Relaxed structures from a DFT study of one Mg atom on free-standing monolayer 1T-TiS2 with one S vacancy in the upper face

They can include metastable forms and reference structures, such as a clean host or a free molecule. Learned potentials proposed many of the starting structures, and made any amorphous part.

A slab (MgS31Ti16, net moment 2 μB), relaxed in r2SCAN+rVV10:
48
Lattice="13.645 0 0 -6.8225 11.8169 0 0 0 17" pbc="T T F"
S 10.096 2.054 6.439
S 6.826 7.721 6.443
S 3.542 2.047 6.457
S 6.823 2.001 6.542
S 5.144 4.909 6.542
S 8.528 4.926 6.535
S 0.005 1.926 6.647
S 1.675 4.938 6.59
S -1.728 4.955 6.556
S -3.393 7.843 6.561
S -0.006 7.876 6.573
S 3.392 7.876 6.57
S -1.709 10.802 6.588
S 1.692 10.819 6.567
S 5.173 10.867 6.612
S -5.153 10.861 6.651
Ti 1.957 1.133 7.71
Ti 11.643 1.149 7.745
Ti 6.813 9.513 7.748
Ti 5.257 0.935 7.928
Ti -0.117 4.012 7.938
Ti 3.437 4.087 7.923
Ti -3.406 9.714 7.943
Ti 8.436 0.969 7.979
Ti 6.919 3.99 7.977
Ti 10.188 4.019 8.018
Ti 5.054 6.822 7.981
Ti 8.575 6.812 8.024
Ti -1.682 6.91 8.039
Ti 1.692 6.942 7.986
Ti 0.03 9.82 7.989
Ti 3.442 9.872 7.961
S 10.286 0.046 9.333
S 11.911 2.896 9.339
S 5.179 8.891 9.333
S 8.46 8.873 9.34
S 1.64 2.895 9.376
S 5.17 2.99 9.418
S 8.52 2.962 9.402
S -0.004 5.891 9.413
S 3.381 5.924 9.43
S 6.824 5.903 9.399
S -1.727 8.872 9.42
S 1.731 8.881 9.406
S -3.497 11.794 9.377
S -0.006 11.79 9.435
S -3.391 5.925 9.458
Mg 3.425 1.98 10.561

A slab (MgS31Ti16), relaxed in r2SCAN+rVV10:
48
Lattice="13.645 0 0 -6.8225 11.8169 0 0 0 17" pbc="T T F"
S 3.553 2.075 6.775
S 10.089 2.053 6.818
S 6.801 7.703 6.775
S -0.043 1.967 6.852
S 6.819 2.015 6.924
S 1.695 4.944 6.892
S 5.115 4.925 6.917
S 8.487 4.904 6.924
S -1.755 4.952 6.901
S -3.437 7.866 6.898
S -0.022 7.89 6.897
S 3.388 7.877 6.891
S -5.165 10.86 6.888
S -1.708 10.86 6.899
S 1.656 10.86 6.901
S 5.097 10.871 6.852
Ti 1.875 1.163 7.963
Ti 6.752 9.612 7.963
Ti 11.682 1.133 8.074
Ti -3.356 9.815 8.221
Ti 5.151 1.035 8.324
Ti -0.019 3.956 8.275
Ti 3.428 4.02 8.332
Ti 5.055 6.838 8.332
Ti 8.501 6.839 8.323
Ti -1.71 6.889 8.315
Ti 1.667 6.916 8.276
Ti 0.002 9.853 8.316
Ti 3.387 9.855 8.274
Ti 8.418 0.986 8.362
Ti 6.817 3.942 8.41
Ti 10.177 4.033 8.362
S 1.645 2.864 9.633
S 5.165 8.961 9.632
S 3.313 0.034 9.68
S 10.295 0.038 9.654
S 11.937 2.882 9.654
S -0.016 5.902 9.71
S 3.361 5.938 9.749
S -1.752 8.889 9.707
S 1.703 8.88 9.71
S 8.449 8.93 9.68
S 5.073 2.965 9.762
S 8.504 2.969 9.779
S -3.409 5.943 9.761
S 6.792 5.942 9.762
S -0.029 11.797 9.762
Mg -5.79 11.221 10.225

A slab (MgS31Ti16, net moment 2 μB), relaxed in r2SCAN+rVV10:
48
Lattice="13.645 0 0 -6.8225 11.8169 0 0 0 17" pbc="T T F"
Mg 6.82 9.861 6.41
S 3.556 2.056 7.528
S 10.088 2.055 7.527
S -1.717 4.95 7.624
S 1.719 4.947 7.628
S 6.823 7.778 7.619
S 0 7.884 7.639
S -0.002 1.907 7.666
S 6.821 1.996 7.661
S 5.132 4.938 7.66
S 8.513 4.938 7.659
S -3.408 7.897 7.688
S 3.407 7.897 7.685
S -1.696 10.819 7.687
S 1.695 10.819 7.678
S -5.168 10.814 7.804
S 5.162 10.815 7.801
Ti 1.989 1.203 8.836
Ti 11.654 1.201 8.836
Ti -0.006 3.936 9.001
Ti 1.653 6.873 9.04
Ti 5.218 0.997 9.111
Ti 8.433 0.99 9.104
Ti 6.834 3.961 9.137
Ti 3.474 4.053 9.079
Ti 10.177 4.051 9.077
Ti 5.027 6.847 9.141
Ti 8.618 6.845 9.145
Ti -1.667 6.87 9.052
Ti -3.298 9.806 9.147
Ti -0.003 9.842 9.08
Ti 3.291 9.81 9.137
Ti 6.82 9.465 9.234
S 3.321 0.052 10.408
S 10.313 0.051 10.409
S 1.7 2.907 10.395
S 11.937 2.908 10.398
S 5.111 2.969 10.497
S 8.527 2.97 10.502
S -3.354 5.901 10.544
S -0.004 5.867 10.464
S 3.345 5.902 10.534
S 6.82 5.916 10.496
S -1.685 8.838 10.526
S 1.674 8.838 10.519
S -0.006 11.791 10.541
S -5.072 8.845 10.59
S 5.063 8.846 10.586

A slab (MgS31Ti16, net moment 2 μB), relaxed in r2SCAN+rVV10:
48
Lattice="13.645 0 0 -6.8225 11.8169 0 0 0 17" pbc="T T F"
Mg -5.052 8.874 6.467
S 3.554 2.057 7.507
S 10.092 2.051 7.541
S 6.786 7.713 7.481
S 6.824 1.992 7.636
S 1.707 4.942 7.638
S 5.126 4.911 7.619
S 8.517 4.919 7.646
S -3.342 7.852 7.644
S 3.392 7.899 7.645
S -0.011 1.91 7.689
S -1.694 4.934 7.657
S 0.008 7.881 7.658
S -1.699 10.818 7.677
S 1.691 10.831 7.662
S -5.181 10.867 7.687
S 5.171 10.866 7.753
Ti 1.983 1.215 8.815
Ti 11.634 1.161 8.862
Ti 6.741 9.501 8.926
Ti -0.001 3.9 9.031
Ti 3.461 4.051 9.049
Ti 1.7 6.908 9.034
Ti 5.218 0.996 9.084
Ti 8.421 0.99 9.097
Ti 6.82 3.933 9.114
Ti 10.181 4.025 9.095
Ti -1.584 6.821 9.113
Ti 5.007 6.822 9.067
Ti 8.576 6.78 9.147
Ti 0.037 9.843 9.092
Ti 3.389 9.878 9.083
Ti -3.318 9.878 9.167
S 3.31 0.06 10.408
S 10.274 0.051 10.443
S 1.724 2.901 10.404
S 11.939 2.892 10.427
S 8.462 8.899 10.417
S 5.11 2.964 10.478
S 8.511 2.969 10.502
S -3.366 5.931 10.528
S 0.028 5.864 10.493
S 3.37 5.912 10.514
S 6.801 5.916 10.467
S -1.714 8.853 10.501
S 1.716 8.863 10.494
S 5.127 8.852 10.462
S -0.013 11.793 10.533

A slab (MgS31Ti16, net moment 1 μB), relaxed in r2SCAN+rVV10:
48
Lattice="13.645 0 0 -6.8225 11.8169 0 0 0 17" pbc="T T F"
Mg 13.642 0.002 6.46
S 3.568 2.059 7.538
S 10.078 2.059 7.538
S 6.823 7.697 7.539
S -1.711 4.949 7.65
S -0.001 7.879 7.643
S 1.681 10.824 7.65
S -0.003 1.992 7.654
S 6.823 1.993 7.657
S 1.709 4.949 7.653
S 5.14 4.91 7.656
S 8.508 4.912 7.657
S -3.393 7.863 7.657
S 3.392 7.862 7.653
S -5.103 10.824 7.657
S -1.683 10.823 7.657
S 5.096 10.824 7.654
Ti 2.035 1.179 8.869
Ti 11.608 1.176 8.87
Ti 6.819 9.465 8.871
Ti -1.703 6.895 9.048
Ti 1.693 6.9 9.037
Ti 0 9.844 9.048
Ti 5.225 0.986 9.109
Ti 8.423 0.982 9.104
Ti 6.831 3.934 9.145
Ti 3.466 4.034 9.103
Ti 10.184 4.032 9.104
Ti -0.004 4.07 9.082
Ti 5.062 6.798 9.103
Ti 8.581 6.798 9.11
Ti -3.298 9.782 9.092
Ti 3.295 9.785 9.082
S 3.341 0.02 10.404
S 10.292 0.021 10.406
S 1.684 2.892 10.4
S 11.95 2.893 10.407
S 5.16 8.913 10.401
S 8.476 8.913 10.405
S 5.113 2.956 10.51
S 8.524 2.957 10.515
S -3.379 5.931 10.54
S -0.006 5.917 10.5
S 3.37 5.932 10.531
S 6.819 5.911 10.511
S -1.708 8.864 10.507
S 1.695 8.864 10.5
S -0.004 11.778 10.54

A slab (MgS31Ti16, net moment 2 μB), relaxed in r2SCAN+rVV10:
48
Lattice="13.645 0 0 -6.8225 11.8169 0 0 0 17" pbc="T T F"
S 10.027 2.141 6.842
S 3.603 2.129 6.855
S -4.948 10.934 6.914
S 4.921 10.951 6.869
S 0 1.89 7.009
S 6.814 2.103 7.021
S -1.694 4.952 7.016
S 1.695 4.95 7.016
S -3.373 7.924 7.045
S -0.001 7.921 6.991
S 3.382 7.923 7.039
S -1.62 10.907 6.98
S 1.602 10.913 6.965
S 5.146 4.966 7.15
S 8.488 4.975 7.155
S 6.829 7.793 7.645
Mg 6.789 10.139 8.047
Ti 2.037 1.165 8.091
Ti 11.596 1.172 8.069
Ti -3.258 9.994 8.331
Ti 3.248 10.003 8.299
Ti -0.005 3.871 8.385
Ti 1.582 6.903 8.446
Ti 5.227 1.057 8.467
Ti 8.408 1.061 8.458
Ti 3.382 4.029 8.46
Ti 10.253 4.031 8.456
Ti 4.756 6.819 8.503
Ti 8.901 6.825 8.509
Ti -1.576 6.902 8.453
Ti -0.001 9.867 8.473
Ti 6.82 3.903 8.596
S 3.366 0.096 9.745
S 10.276 0.1 9.723
S 11.952 2.845 9.742
S 1.685 2.847 9.751
S -1.672 8.916 9.834
S 1.683 8.922 9.821
S 6.821 0.01 9.89
S 5.084 2.955 9.91
S 8.555 2.954 9.908
S 0.002 5.851 9.88
S -3.252 5.862 9.981
S 3.256 5.867 9.976
Ti 6.824 8.021 10.005
S -4.844 8.998 10.038
S 4.869 9.042 10.01
S 6.806 5.8 10.158

A slab (MgS31Ti16, net moment 2 μB), relaxed in r2SCAN+rVV10:
48
Lattice="13.645 0 0 -6.8225 11.8169 0 0 0 17" pbc="T T F"
S 3.365 1.946 6.505
S 6.791 1.934 6.501
S 10.2 1.947 6.533
S -1.771 4.883 6.532
S 1.711 4.867 6.48
S 5.101 4.932 6.507
S 8.445 4.887 6.478
S -3.46 7.833 6.516
S -0.06 7.83 6.5
S -1.758 10.823 6.467
S -0.107 1.902 6.584
S 3.368 7.907 6.574
S 6.799 7.897 6.592
S -5.255 10.737 6.589
S 1.705 10.746 6.558
Ti 1.75 0.914 7.839
Ti 8.455 0.927 7.911
Ti 5.103 0.96 7.912
Ti 0 4.014 7.855
Ti 3.495 3.974 7.902
Ti 10.075 3.975 7.93
Ti 8.525 6.75 7.949
Ti 1.602 6.773 7.901
Ti -1.774 6.86 7.887
Ti -3.365 9.803 7.919
Ti -0.158 9.805 7.892
Ti 6.778 3.897 7.956
Ti 5.08 6.896 7.967
Ti 11.811 1.297 8.071
Ti 3.063 9.635 8.137
Ti 7.051 9.585 8.185
S 3.42 11.749 9.244
S 5.076 2.914 9.345
S 3.372 5.865 9.34
S 5.06 8.887 9.312
S 6.713 11.748 9.314
S -3.455 11.796 9.329
S -0.063 11.781 9.33
S 1.726 2.945 9.358
S 8.46 2.899 9.353
S -0.059 5.879 9.351
S 6.774 5.854 9.364
S 10.193 5.887 9.381
S -1.752 8.806 9.36
S 11.856 3.084 9.517
S -5.025 8.742 9.492
S 1.516 8.747 9.455
Mg 0.015 1.923 10.533
